Relaxed point defects in Sr12O16CsTl6Na (P3m1)

Each is one defect in a periodic cell, named by the atoms that it adds and removes. Nearby atoms may have rearranged, and its site needn't be the most stable one. Unless it was free, the lattice is the bulk crystal's, which may come from another functional.

One O vacancy (Cs3Na3O47Sr36Tl18, charge +2), relaxed in r2SCAN+rVV10:
107
Lattice="10.8481 6.2632 0 0 12.5263 0 0 0 15.5717" pbc="T T T"
O 0.036 2.091 1.52
O 3.59 2.102 1.534
O 1.824 5.189 1.519
O 5.401 5.225 1.468
O 3.618 8.326 1.472
O 7.236 8.356 1.509
O 1.791 11.5 1.469
O 5.455 11.49 1.485
O 9.052 11.476 1.519
O 7.242 14.584 1.486
O 10.846 14.609 1.509
O 9.061 17.755 1.472
Sr 10.77 10.485 2.837
Sr 3.737 4.232 2.857
Sr 3.63 10.432 2.911
Sr 1.819 13.437 2.859
Sr 7.242 16.692 2.911
Sr 1.801 7.33 2.972
Sr 5.443 7.333 3
Sr 9.017 7.301 2.971
Sr 7.22 10.416 3.017
Sr 5.41 13.578 3.001
Sr 9.054 13.592 3.017
Sr 10.835 16.671 3.002
O 0.008 0.043 4.402
O 5.431 3.183 4.361
O 0.098 6.129 4.433
O 3.582 6.233 4.4
O 7.221 6.175 4.371
O 1.879 9.448 4.372
O 5.339 9.438 4.398
O 9.204 9.378 4.431
O 3.574 12.492 4.362
O 7.253 12.513 4.432
O 8.958 15.709 4.398
Tl 5.468 5.173 5.844
Tl 8.929 5.19 5.845
Tl 3.588 8.455 5.842
Tl 1.869 11.468 5.847
Tl 1.857 5.388 5.895
Tl 10.727 8.224 5.891
Tl 9.117 11.438 5.896
Tl 5.378 11.483 5.854
Tl 7.207 14.651 5.853
Cs 7.136 8.345 6.528
Cs 10.804 14.699 6.527
Cs 3.666 14.588 6.579
Tl 1.803 1.042 9.69
Tl 3.617 4.182 9.689
Tl 1.8 7.295 9.684
Tl 5.415 7.308 9.686
Tl 9.048 7.323 9.683
Tl 7.229 10.443 9.685
Tl 5.429 13.569 9.694
Tl 9.037 13.571 9.684
Tl 10.844 16.711 9.686
Na -0.001 4.176 9.963
Na 3.618 10.441 9.951
Na 7.234 16.7 9.951
O 1.815 3.129 11.126
O 5.42 3.13 11.118
O 0.004 6.267 11.12
O 7.247 6.275 11.104
O 1.807 9.378 11.104
O 5.428 9.394 11.123
O 9.04 9.39 11.122
O 3.616 12.533 11.119
O 9.045 15.656 11.123
O 0 0.005 11.157
O 3.613 6.262 11.158
O 7.231 12.529 11.157
Sr 3.618 2.088 12.548
Sr 0.002 8.352 12.544
Sr 7.232 8.351 12.543
Sr 0.005 2.093 12.571
Sr 1.807 5.215 12.571
Sr 5.433 5.218 12.564
Sr 3.618 8.357 12.566
Sr 1.814 11.477 12.565
Sr 5.429 11.478 12.569
Sr 9.044 11.481 12.572
Sr 7.239 14.615 12.568
Sr 9.037 17.742 12.566
O 0 4.176 14.082
O 3.625 4.172 14.065
O 1.804 7.308 14.07
O 5.427 7.305 14.058
O 9.037 7.312 14.068
O 0.003 10.438 14.058
O 3.619 10.442 14.069
O 7.241 10.432 14.067
O 1.816 13.566 14.067
O 5.432 13.567 14.071
O 9.05 13.568 14.065
O 7.232 16.699 14.069
Sr 1.819 3.128 15.535
Sr 0.001 6.282 15.533
Sr 3.619 6.281 15.526
Sr 7.23 6.264 15.544
Sr 10.833 6.253 15.527
Sr 1.807 9.398 15.544
Sr 9.026 9.384 15.533
Sr 3.64 12.521 15.52
Sr 5.44 15.641 15.521
Sr 5.432 9.391 15.553
Sr 7.247 12.519 15.568
Sr 9.048 15.652 15.552

One O vacancy (Cs3Na3O47Sr36Tl18, charge +1, atomic moments summing to 0.3 μB), relaxed in r2SCAN+rVV10:
107
Lattice="10.8481 6.2632 0 0 12.5263 0 0 0 15.5717" pbc="T T T"
Sr 7.236 12.525 0.003
O 0.026 2.081 1.5
O 3.591 2.103 1.526
O 1.828 5.2 1.5
O 5.399 5.225 1.47
O 3.619 8.334 1.467
O 7.233 8.356 1.495
O 1.79 11.502 1.47
O 5.444 11.489 1.472
O 9.047 11.479 1.491
O 7.237 14.594 1.472
O 10.844 14.612 1.495
O 9.057 17.751 1.466
Sr 3.708 4.221 2.906
Sr 3.623 10.43 2.922
Sr 10.793 10.471 2.857
Sr 1.814 13.468 2.906
Sr 7.244 16.7 2.923
Sr 1.797 7.325 2.991
Sr 5.446 7.334 3.008
Sr 9.02 7.306 2.991
Sr 7.224 10.424 3.009
Sr 5.41 13.579 3.001
Sr 9.049 13.585 3.01
Sr 10.836 16.669 3.008
O -0.001 0.007 4.398
O 5.458 3.182 4.364
O 0.03 6.157 4.388
O 7.227 6.182 4.376
O 3.609 6.26 4.398
O 1.876 9.441 4.375
O 5.354 9.443 4.385
O 9.146 9.421 4.387
O 3.589 12.472 4.365
O 7.236 12.524 4.414
O 8.964 15.695 4.386
Tl 1.779 5.213 5.822
Tl 5.46 5.19 5.845
Tl 10.836 8.373 5.822
Tl 1.849 11.469 5.846
Tl 5.381 11.458 5.849
Tl 7.232 14.663 5.848
Tl 8.977 5.206 5.857
Tl 3.598 8.414 5.853
Tl 9.095 11.449 5.863
Cs 7.202 8.353 6.503
Cs 10.834 14.64 6.502
Cs 3.665 14.586 6.551
Tl 1.803 1.043 9.689
Tl 3.615 4.182 9.69
Tl 1.807 7.302 9.682
Tl 5.42 7.303 9.684
Tl 9.045 7.31 9.682
Tl 0.002 10.445 9.686
Tl 7.235 10.442 9.686
Tl 5.439 13.564 9.701
Tl 9.04 13.567 9.686
Na 7.231 4.176 9.956
Na 3.615 10.439 9.957
Na 10.847 10.44 9.957
O 1.811 3.13 11.126
O 0.002 6.267 11.126
O 7.234 6.266 11.123
O 1.807 9.393 11.123
O 5.427 9.394 11.123
O 9.039 9.392 11.126
O 3.621 12.529 11.126
O 5.425 15.654 11.127
O 9.043 15.658 11.123
O 0.002 0.004 11.16
O 3.615 6.262 11.16
O 7.233 12.527 11.167
Sr 0.002 2.092 12.575
Sr 3.616 2.088 12.553
Sr 1.807 5.216 12.575
Sr 5.428 5.218 12.574
Sr 3.619 8.357 12.575
Sr 7.229 8.351 12.553
Sr 1.812 11.481 12.574
Sr 5.427 11.475 12.58
Sr 9.044 11.481 12.577
Sr 7.241 14.616 12.58
Sr 10.847 14.618 12.554
Sr 9.037 17.742 12.575
O 3.622 4.173 14.065
O 7.227 4.176 14.071
O 1.805 7.309 14.062
O 5.426 7.303 14.062
O 9.037 7.31 14.062
O 0.004 10.44 14.063
O 3.614 10.444 14.071
O 7.241 10.435 14.067
O 10.847 10.44 14.075
O 1.814 13.568 14.065
O 5.425 13.57 14.065
O 9.048 13.565 14.067
Sr 1.815 3.128 15.545
Sr 0.006 6.282 15.544
Sr 3.613 6.28 15.548
Sr 10.833 6.259 15.549
Sr 9.028 9.382 15.543
Sr 3.634 12.527 15.54
Sr 5.434 15.642 15.541
Sr 7.234 6.268 15.558
Sr 1.805 9.392 15.558
Sr 5.43 9.392 15.554
Sr 9.045 15.655 15.554

One Cs vacancy (Cs2Na3O48Sr36Tl18, charge -1), relaxed in r2SCAN+rVV10:
107
Lattice="10.8481 6.2632 0 0 12.5263 0 0 0 15.5717" pbc="T T T"
Sr 1.817 3.126 0.001
Sr 5.415 3.127 0.001
Sr 3.616 6.252 0.013
Sr 0.009 12.53 0.014
Sr 3.616 12.535 -0.001
Sr 7.223 12.529 0.014
O 9.068 5.235 1.45
O 3.616 8.317 1.449
O 9.012 11.498 1.449
O 0 2.075 1.453
O 1.819 5.224 1.454
O 5.413 5.225 1.454
O 7.232 8.349 1.491
O -0.001 8.35 1.491
O 1.798 11.488 1.453
O 5.432 11.489 1.453
O 3.616 14.612 1.489
O 7.231 14.601 1.452
Sr 7.252 4.187 2.922
Sr 3.615 10.413 2.922
Sr 10.827 10.451 2.922
Sr 1.842 1.063 3.044
Sr 3.616 4.133 3.045
Sr 1.79 7.292 3.02
Sr 5.441 7.293 3.021
Sr 9.043 7.329 3.021
Sr 0.021 10.43 3.021
Sr 7.21 10.43 3.019
Sr 5.389 13.591 3.045
Sr 9.035 13.592 3.021
O 1.696 3.194 4.341
O 5.535 3.197 4.343
O 3.615 12.398 4.338
O 3.616 6.242 4.413
O 7.254 6.188 4.371
O 1.883 9.412 4.371
O 5.347 9.413 4.372
O 9.093 9.452 4.371
O 0.018 12.535 4.414
O 7.215 12.535 4.412
O 10.825 12.451 4.371
O 8.986 15.714 4.373
Tl 8.986 5.189 5.838
Tl 3.615 8.412 5.836
Tl 9.093 11.452 5.834
Tl 0.104 2.145 5.879
Tl 1.811 5.098 5.878
Tl 5.42 5.101 5.879
Tl 1.91 11.545 5.876
Tl 5.32 11.548 5.878
Tl 7.127 14.67 5.88
Cs -0.001 8.351 6.47
Cs 7.231 8.35 6.469
Tl 1.828 1.055 9.62
Tl 3.614 4.151 9.62
Tl 5.402 13.58 9.623
Tl 1.816 7.301 9.686
Tl 5.416 7.302 9.684
Tl 9.048 7.302 9.686
Tl 0.001 10.447 9.684
Tl 7.232 10.447 9.684
Tl 9.033 13.565 9.684
Na 0.001 4.174 9.955
Na 7.232 4.175 9.954
Na 3.616 10.439 9.954
O 1.808 3.131 11.107
O 5.425 3.132 11.106
O 0.001 6.263 11.121
O 7.232 6.263 11.121
O 1.808 9.394 11.121
O 5.426 9.394 11.12
O 9.04 9.393 11.121
O 3.616 12.524 11.107
O 9.042 15.656 11.121
O 3.616 6.276 11.16
O 10.837 6.256 11.159
O 7.245 12.518 11.159
Sr 3.617 14.613 12.544
Sr 0.006 2.089 12.575
Sr 1.809 5.213 12.576
Sr 5.423 5.214 12.575
Sr 9.035 5.215 12.586
Sr 7.233 8.349 12.561
Sr 0 8.35 12.562
Sr 3.617 8.357 12.585
Sr 1.813 11.486 12.576
Sr 5.421 11.487 12.576
Sr 9.048 11.478 12.586
Sr 7.227 14.614 12.575
O 1.813 1.047 14.044
O 3.616 4.168 14.044
O 1.804 7.307 14.048
O 5.427 7.307 14.049
O 9.038 7.309 14.049
O 0.002 10.434 14.049
O 7.231 10.434 14.048
O 5.419 13.573 14.045
O 9.042 13.572 14.049
O 0.003 4.173 14.063
O 7.23 4.173 14.062
O 3.616 10.44 14.062
Sr -0.001 6.271 15.569
Sr 7.234 6.272 15.568
Sr 1.801 9.388 15.57
Sr 5.431 9.389 15.57
Sr 9.031 9.391 15.569
Sr 9.049 15.655 15.569

One Na vacancy (Cs3Na2O48Sr36Tl18, charge -1), loosely relaxed in r2SCAN+rVV10:
107
Lattice="10.8481 6.2632 0 0 12.5263 0 0 0 15.5717" pbc="T T T"
O 0.002 2.071 1.46
O 1.816 5.226 1.466
O 5.41 5.227 1.463
O 3.617 8.334 1.464
O 0.002 8.353 1.49
O 7.227 8.354 1.487
O 1.797 11.491 1.464
O 5.438 11.49 1.467
O 9.027 11.488 1.458
O 3.616 14.604 1.49
O 7.231 14.6 1.462
O 9.056 17.752 1.466
Sr 7.228 4.175 2.914
Sr 3.614 10.434 2.915
Sr 10.843 10.435 2.908
Sr 1.812 1.052 2.993
Sr 3.615 4.161 2.985
Sr 1.799 7.312 2.991
Sr 5.434 7.311 2.989
Sr 9.028 7.319 2.986
Sr 0.004 10.427 2.99
Sr 7.238 10.426 2.992
Sr 5.418 13.579 2.993
Sr 9.049 13.573 2.986
O 1.741 3.173 4.372
O 5.489 3.173 4.37
O 7.234 6.185 4.368
O 3.626 6.264 4.393
O 1.875 9.432 4.371
O 5.356 9.433 4.369
O 9.107 9.431 4.375
O 3.616 12.448 4.365
O 10.846 12.449 4.369
O 7.226 12.53 4.394
O 8.972 15.695 4.367
O 10.843 18.78 4.394
Tl 0.004 2.137 5.848
Tl 1.762 5.197 5.848
Tl 5.469 5.196 5.838
Tl 3.615 8.398 5.837
Tl 1.848 11.462 5.831
Tl 5.381 11.457 5.837
Tl 9.085 11.456 5.846
Tl 7.229 14.663 5.836
Tl 8.997 17.719 5.838
Cs 3.613 2.087 6.497
Cs 0.002 8.347 6.502
Cs 7.227 8.354 6.501
Tl 1.815 1.101 9.695
Tl 3.575 4.141 9.694
Tl 1.759 7.288 9.692
Tl 5.397 7.293 9.69
Tl 9.036 7.362 9.694
Tl 7.277 10.401 9.688
Tl -0.001 10.46 9.693
Tl 9.093 13.547 9.699
Tl 5.447 13.555 9.693
Na 7.232 4.18 9.962
Na 3.619 10.438 9.96
O 7.197 6.251 11.137
O 1.806 9.434 11.134
O 5.396 9.372 11.136
O 3.651 12.509 11.136
O 5.457 15.634 11.133
O 9.043 15.696 11.135
O 0.002 0.014 11.158
O 1.948 3.053 11.196
O 3.601 6.255 11.164
O 0.005 6.422 11.198
O 8.901 9.316 11.197
O 7.246 12.513 11.159
Sr 0.001 2.142 12.489
Sr 1.758 5.188 12.494
Sr 9.091 11.455 12.491
Sr 5.405 5.192 12.579
Sr 9.035 5.249 12.579
Sr 3.586 8.346 12.58
Sr 7.188 8.326 12.589
Sr 0.001 8.405 12.585
Sr 1.815 11.511 12.582
Sr 5.446 11.462 12.584
Sr 3.664 14.588 12.585
Sr 7.261 14.602 12.578
O 1.816 1.051 14.068
O -0.001 4.174 14.058
O 3.613 4.169 14.067
O 1.801 7.308 14.066
O 5.399 7.29 14.08
O 9.034 7.311 14.069
O 3.615 10.438 14.067
O 7.236 10.431 14.071
O 5.448 13.558 14.081
O 9.049 13.573 14.068
O 7.234 16.7 14.071
O 10.847 16.727 14.082
Sr 0.003 0.014 15.548
Sr 1.814 3.132 15.538
Sr 0.002 6.268 15.536
Sr 9.038 9.389 15.537
Sr 7.244 12.521 15.548
Sr 5.417 3.13 15.559
Sr 3.599 6.253 15.553
Sr 7.232 6.266 15.56
Sr 1.808 9.393 15.555
Sr 5.421 9.394 15.554
Sr 3.62 12.524 15.551
Sr 9.045 15.655 15.559

One Sr vacancy (Cs3Na3O48Sr35Tl18, charge -2), loosely relaxed in r2SCAN+rVV10:
107
Lattice="10.8481 6.2632 0 0 12.5263 0 0 0 15.5717" pbc="T T T"
Sr 3.617 6.228 0.021
Sr 7.239 6.239 0.001
Sr 1.831 9.402 0.005
Sr 9.007 9.403 0
Sr 0.03 12.542 0.023
Sr 3.668 12.557 0.08
Sr 7.188 12.552 0.087
Sr 5.424 15.597 0.082
O 5.441 11.317 1.335
O 7.389 14.685 1.334
O 3.484 2.164 1.377
O 1.801 5.238 1.44
O 3.618 8.317 1.448
O 10.831 8.349 1.439
O 5.417 5.211 1.465
O 9.068 5.236 1.451
O 7.234 8.328 1.47
O 0.02 8.358 1.471
O 1.813 11.495 1.465
O 9.021 11.497 1.458
Sr 0.005 4.173 2.919
Sr 3.664 10.513 2.947
Sr 7.191 16.621 2.949
Sr 3.681 4.061 3.029
Sr 1.797 7.306 2.986
Sr 5.44 7.312 3.003
Sr 9.036 7.32 2.986
Sr 0.006 10.422 3.001
Sr 7.181 10.5 3.003
Sr 1.94 13.572 3.028
Sr 8.961 13.585 3.005
O 7.255 6.198 4.346
O 1.877 9.406 4.349
O 1.743 3.17 4.373
O 0.009 6.185 4.362
O 3.612 6.263 4.388
O 10.846 6.265 4.389
O 5.356 9.435 4.375
O 9.114 9.428 4.364
O 8.973 15.696 4.375
O 5.497 3.398 4.59
O 3.42 12.329 4.589
O 7.403 12.428 4.577
Tl 0.003 2.115 5.82
Tl 1.781 5.203 5.822
Tl 8.962 5.195 5.819
Tl 3.601 8.426 5.823
Tl 5.375 11.533 5.821
Tl 7.167 14.628 5.822
Tl 5.473 5.286 5.91
Tl 1.775 11.405 5.911
Tl 9.134 11.43 5.876
Cs 3.63 14.606 6.446
Cs 7.229 8.403 6.465
Cs 10.802 14.592 6.466
Tl 1.815 1.048 9.68
Tl 3.619 4.17 9.678
Tl 1.812 7.305 9.67
Tl 5.42 7.307 9.671
Tl 9.046 7.308 9.671
Tl -0.001 10.442 9.671
Tl 7.219 10.453 9.686
Tl 5.425 13.572 9.687
Tl 9.022 13.577 9.686
Na 10.844 10.441 9.947
Na 3.618 10.439 9.952
Na 7.233 16.7 9.954
O 0.005 0.006 11.14
O 1.812 3.132 11.117
O 0.001 6.268 11.101
O 3.614 6.257 11.141
O 7.24 6.263 11.098
O 1.813 9.391 11.099
O 5.425 9.403 11.125
O 9.036 9.394 11.103
O 3.625 12.53 11.113
O 5.425 15.651 11.114
O 9.035 15.656 11.126
O 7.222 12.533 11.158
Sr 1.801 5.221 12.58
Sr 5.431 5.203 12.592
Sr 9.043 5.223 12.578
Sr 3.618 8.347 12.575
Sr 7.235 8.342 12.557
Sr 0.008 8.353 12.557
Sr 10.845 8.358 12.577
Sr 1.828 11.489 12.592
Sr 5.42 11.484 12.612
Sr 9.034 11.489 12.592
Sr 3.62 14.611 12.588
Sr 7.23 14.618 12.611
O 1.801 1.044 14.024
O 3.615 4.181 14.023
O 7.239 4.185 14.033
O 1.813 7.309 14.043
O 5.425 7.274 14.019
O 9.044 7.308 14.045
O 3.61 10.426 14.033
O 7.24 10.428 14.019
O 0.031 10.455 14.016
O 10.824 10.452 14.03
O 9.053 13.571 14.02
O 5.424 13.572 14.06
Sr 5.431 9.351 15.547
Sr 9.085 15.678 15.546
Sr 1.792 3.144 15.554
Sr 10.827 12.552 15.567

One Tl vacancy (Cs3Na3O48Sr36Tl17, charge -1), relaxed in r2SCAN+rVV10:
107
Lattice="10.8481 6.2632 0 0 12.5263 0 0 0 15.5717" pbc="T T T"
Sr 1.806 3.137 0.006
Sr -0.001 6.265 0.024
Sr 5.453 9.405 0.016
Sr 9.038 9.399 0.03
Sr 0.004 12.511 0
Sr 7.24 12.522 0.044
Sr 9.05 15.632 0.016
O 0.008 2.059 1.432
O 1.836 5.229 1.435
O 3.651 8.352 1.431
O 9.054 17.717 1.432
O 3.593 2.1 1.46
O 5.418 5.233 1.455
O 0.007 8.344 1.481
O 7.239 8.347 1.479
O 1.797 11.485 1.455
O 5.433 11.498 1.454
O 9.024 11.495 1.487
O 7.225 14.6 1.454
Sr 3.637 10.453 2.929
Sr 7.23 16.678 2.93
Sr 1.794 1.059 3.007
Sr 3.599 4.179 3.006
Sr 1.853 7.336 2.978
Sr 5.468 7.332 3.009
Sr 9.038 7.259 2.976
Sr 0.002 10.389 3.006
Sr 10.817 10.454 2.989
Sr 5.369 13.602 2.98
Sr 7.295 10.442 3.13
Sr 9.068 13.514 3.133
O 0.179 6.252 4.298
O 9.136 9.247 4.299
O 1.738 3.174 4.356
O 5.466 3.192 4.371
O 7.233 6.167 4.374
O 3.661 6.279 4.403
O 1.891 9.446 4.373
O 5.358 9.446 4.38
O 0.005 12.482 4.401
O 3.581 12.462 4.37
O 7.074 12.616 4.387
O 8.964 15.69 4.381
Tl 1.656 5.231 5.804
Tl 5.47 5.217 5.845
Tl 3.62 8.415 5.848
Tl 10.761 8.48 5.801
Tl 1.826 11.447 5.843
Tl 5.392 11.537 5.833
Tl 7.175 14.608 5.834
Tl 8.989 17.709 5.851
Cs 7.288 8.481 6.444
Cs 10.77 14.502 6.445
Cs 3.555 2.122 6.475
Tl 1.8 1.04 9.685
Tl 3.618 4.185 9.684
Tl 1.818 7.309 9.683
Tl 5.435 7.307 9.667
Tl 9.046 7.301 9.683
Tl 0.007 10.429 9.666
Tl 7.243 10.446 9.701
Tl 5.429 13.571 9.684
Tl 9.041 13.556 9.705
Na 0.002 4.174 9.958
Na 3.62 10.441 9.951
Na 7.231 16.698 9.951
O 1.806 3.135 11.119
O 0.003 6.259 11.12
O 7.238 6.261 11.116
O 1.813 9.394 11.118
O 5.442 9.407 11.113
O 9.043 9.398 11.122
O 3.622 12.526 11.118
O 9.04 15.64 11.112
O 5.427 15.656 11.121
O 3.622 6.267 11.155
O -0.001 12.519 11.154
O 7.236 12.523 11.167
Sr 0 2.088 12.587
Sr 3.615 2.087 12.563
Sr 1.808 5.222 12.59
Sr 5.433 5.22 12.58
Sr 0.004 8.343 12.567
Sr 7.241 8.348 12.568
Sr 3.627 8.356 12.582
Sr 1.816 11.481 12.58
Sr 5.426 11.487 12.596
Sr 9.049 11.482 12.605
Sr 7.234 14.609 12.592
Sr 9.04 17.736 12.585
O 3.622 4.176 14.035
O 1.812 7.311 14.048
O 5.435 7.312 14.04
O 9.042 7.307 14.049
O 0.005 10.428 14.037
O 1.809 13.568 14.039
O 0 4.174 14.059
O 3.62 10.438 14.05
O 7.24 10.436 14.051
O 5.424 13.574 14.055
O 9.045 13.567 14.052
O 7.234 16.696 14.05
Sr 5.415 3.136 15.565
Sr 3.63 6.265 15.569
Sr 7.236 6.261 15.559
Sr 1.81 9.395 15.564
Sr 3.612 12.533 15.561

One interstitial O atom (Cs3Na3O49Sr36Tl18, charge -2), relaxed in r2SCAN+rVV10:
109
Lattice="10.8481 6.2632 0 0 12.5263 0 0 0 15.5717" pbc="T T T"
O 0.007 2.075 1.421
O 1.813 5.226 1.436
O 9.043 5.221 1.428
O 3.605 8.333 1.428
O 1.805 11.495 1.423
O 5.43 11.483 1.438
O 9.021 11.48 1.43
O 5.396 5.209 1.48
O 7.222 8.317 1.452
O 3.635 14.623 1.499
O 7.211 14.595 1.476
O 10.812 14.618 1.452
Sr 3.621 10.42 2.897
Sr 10.838 10.449 2.895
Sr 1.836 1.061 2.972
Sr 7.216 4.165 3.004
Sr 1.741 7.337 2.953
Sr 9.048 7.303 2.966
Sr 0.001 10.447 2.963
Sr 7.224 10.365 2.953
Sr 3.628 4.177 3.056
Sr 5.43 7.252 3.057
Sr 5.434 13.58 3.056
Sr 8.994 13.602 3.057
O 1.722 3.178 4.341
O 7.347 6.214 4.323
O 3.453 6.32 4.329
O 1.86 9.448 4.334
O 9.113 9.415 4.332
O 3.615 12.428 4.339
O 7.202 12.356 4.329
O 10.804 12.455 4.348
O 9.055 15.781 4.326
O 5.341 9.392 4.351
O 0.041 12.548 4.369
O 5.481 3.166 4.501
Tl 1.746 5.224 5.8
Tl 8.992 5.193 5.79
Tl 3.582 8.344 5.809
Tl 10.822 8.41 5.81
Tl 1.847 11.432 5.809
Tl 5.398 11.428 5.8
Tl 9.017 11.458 5.808
Tl 5.473 5.101 6.204
Tl 7.146 14.723 6.216
Cs 3.522 2.033 6.482
Cs 7.22 8.304 6.463
Cs 10.798 14.625 6.461
O 5.887 3.414 7.952
Tl 3.855 4.174 9.447
Tl 5.534 13.746 9.471
Tl 1.828 1.06 9.731
Tl 1.853 7.298 9.676
Tl 5.423 7.338 9.686
Tl 9.035 7.299 9.681
Tl 7.246 10.475 9.674
Tl 9.068 13.553 9.686
Na 7.162 16.651 9.715
Tl 10.843 16.701 9.679
Na 0.045 4.134 9.958
Na 3.605 10.495 9.958
O 0.029 6.245 11.115
O 7.22 6.281 11.112
O 1.8 9.392 11.122
O 5.426 9.427 11.116
O 9.031 9.389 11.12
O 5.418 15.649 11.114
O 9.054 15.634 11.112
O 1.731 3.04 11.182
O 3.655 6.352 11.165
O 3.511 12.507 11.176
O 7.321 12.516 11.163
O 10.805 18.762 11.165
Sr 1.841 5.185 12.517
Sr 5.422 5.208 12.541
Sr 0.002 8.334 12.549
Sr 7.222 8.357 12.549
Sr 5.41 11.524 12.525
Sr 3.607 14.607 12.511
Sr 7.224 14.616 12.541
Sr 9 17.721 12.55
Sr 10.823 8.328 12.587
Sr 3.616 8.38 12.578
Sr 1.784 11.475 12.585
Sr 9.066 11.467 12.578
O 3.618 4.173 14.04
O 1.807 7.302 14.041
O 5.421 7.305 14.042
O 7.226 10.439 14.04
O 5.428 13.573 14.043
O 9.035 13.568 14.043
O 7.215 16.69 14.047
O 1.799 1.039 14.066
O 0.01 4.167 14.063
O 9.005 7.288 14.057
O 3.614 10.448 14.067
O 10.819 16.68 14.051
Sr 1.788 9.389 15.542
Sr 5.426 9.381 15.546
Sr 9.027 9.384 15.54
Sr 3.622 12.542 15.548
Sr 10.837 12.531 15.542
Sr 10.84 18.781 15.55
Sr 1.823 3.128 15.551
Sr 5.413 3.126 15.562
Sr 7.208 6.249 15.566
Sr 3.615 6.255 15.566
Sr 7.226 12.524 15.57
Sr 9.021 15.647 15.564

One interstitial O atom (Cs3Na3O49Sr36Tl18, charge -1, atomic moments summing to 0.8 μB), loosely relaxed in r2SCAN+rVV10:
109
Lattice="10.8481 6.2632 0 0 12.5263 0 0 0 15.5717" pbc="T T T"
Sr 7.212 12.516 -0.001
O 3.608 8.321 1.44
O 10.841 8.324 1.443
O 1.794 11.483 1.44
O 5.428 11.477 1.446
O 9.016 11.484 1.437
O 3.623 2.092 1.49
O 1.813 5.215 1.45
O 5.402 5.21 1.469
O 7.221 8.305 1.463
O 7.223 14.59 1.472
O 10.819 14.609 1.469
O 9.045 17.746 1.454
Sr 3.62 10.427 2.912
Sr 10.828 10.437 2.91
Sr 3.617 4.161 3.024
Sr 1.752 7.327 2.977
Sr 5.421 7.279 3.017
Sr 9.034 7.297 3
Sr 0.004 10.424 2.999
Sr 7.229 10.364 2.967
Sr 1.836 13.581 2.989
Sr 5.431 13.574 3.043
Sr 7.239 16.686 2.959
Sr 9.016 13.585 3.053
O 9.114 9.401 4.348
O 7.213 12.369 4.324
O 1.732 3.176 4.355
O 5.499 3.192 4.432
O 7.264 6.174 4.4
O 3.508 6.296 4.35
O 1.878 9.439 4.354
O 5.344 9.392 4.355
O 3.626 12.443 4.358
O 10.82 12.444 4.359
O 0.043 12.545 4.367
O 9.012 15.76 4.389
Tl 0.007 2.137 5.824
Tl 1.754 5.202 5.825
Tl 3.616 8.385 5.828
Tl 5.424 11.447 5.813
Tl 1.874 11.465 5.826
Tl 9.03 11.454 5.818
Tl 5.511 5.183 5.879
Tl 9.055 17.722 5.88
Tl 7.24 14.751 6.084
Cs 3.66 2.132 6.529
Cs 0.015 8.346 6.471
Cs 7.249 8.351 6.478
O 6.25 3.889 7.533
Tl 3.644 4.174 9.618
Tl 1.786 1.046 9.697
Na 7.092 4.164 9.657
Tl 1.807 7.294 9.683
Tl 5.41 7.303 9.668
Tl 9.021 7.29 9.674
Tl 7.221 10.437 9.68
Tl 5.418 13.579 9.658
Tl 9.031 13.565 9.668
Tl 10.826 16.692 9.667
Na 3.603 10.441 9.962
Na 10.844 10.423 9.958
O 1.765 3.091 11.145
O 5.385 3.112 11.111
O 0.001 6.251 11.123
O 7.21 6.276 11.104
O 1.793 9.378 11.119
O 5.417 9.405 11.125
O 9.018 9.39 11.121
O 3.589 12.516 11.137
O 9.052 15.627 11.105
O 3.612 6.267 11.158
O 7.232 12.516 11.155
O 10.819 18.767 11.162
Sr 3.594 2.078 12.546
Sr 5.424 5.2 12.548
Sr 7.214 8.343 12.549
Sr 7.219 14.622 12.542
Sr 8.996 17.714 12.54
Sr 1.794 5.194 12.568
Sr 10.826 8.343 12.574
Sr 3.606 8.352 12.569
Sr 1.798 11.462 12.572
Sr 5.408 11.481 12.577
Sr 9.04 11.473 12.575
Sr 10.841 14.596 12.556
O 3.609 4.161 14.046
O 1.801 7.297 14.05
O 5.411 7.297 14.045
O 9.018 7.289 14.045
O 7.225 10.425 14.05
O 5.413 13.571 14.045
O 10.828 16.687 14.043
O 3.606 10.43 14.068
O 10.835 10.426 14.067
O 1.796 13.556 14.055
O 9.026 13.565 14.051
O 7.216 16.682 14.051
Sr 1.808 3.122 15.556
Sr 3.603 6.241 15.564
Sr 7.219 6.248 15.554
Sr 1.787 9.383 15.552
Sr 5.423 9.381 15.555
Sr 9.024 9.377 15.553
Sr 3.618 12.53 15.566
Sr 10.838 12.523 15.558
Sr 5.408 15.643 15.563
Sr 9.034 15.648 15.562
Sr 10.836 18.774 15.561
